Relaxed crystal structures

MgSnF4 (C2), relaxed in r2SCAN+rVV10:
{"group": "C2", "cell": {"a": 13.095, "b": 5.43, "c": 4.891, "beta": 108.88}, "sites": [["Mg", "2a", 0, 0, 0], ["Mg", "2b", 0, 0.4643, 0.5], ["Sn", "4c", 0.2081, 0.8578, 0.7336], ["F", "4c", 0.0532, 0.7401, 0.7919], ["F", "4c", 0.0644, 0.2241, 0.795], ["F", "4c", 0.1385, 0.0166, 0.327], ["F", "4c", 0.1497, 0.538, 0.476]]}

Mg(IO3)2 (P3), relaxed in r2SCAN+rVV10:
{"group": "P3", "cell": {"a": 5.59, "c": 4.624}, "sites": [["Mg", "1a", 0, 0, 0], ["I", "1b", "1/3", "2/3", 0.0435], ["I", "1c", "2/3", "1/3", 0.5692], ["O", "3d", 0.1, 0.3516, 0.2389], ["O", "3d", 0.3573, 0.2658, 0.7641]]}
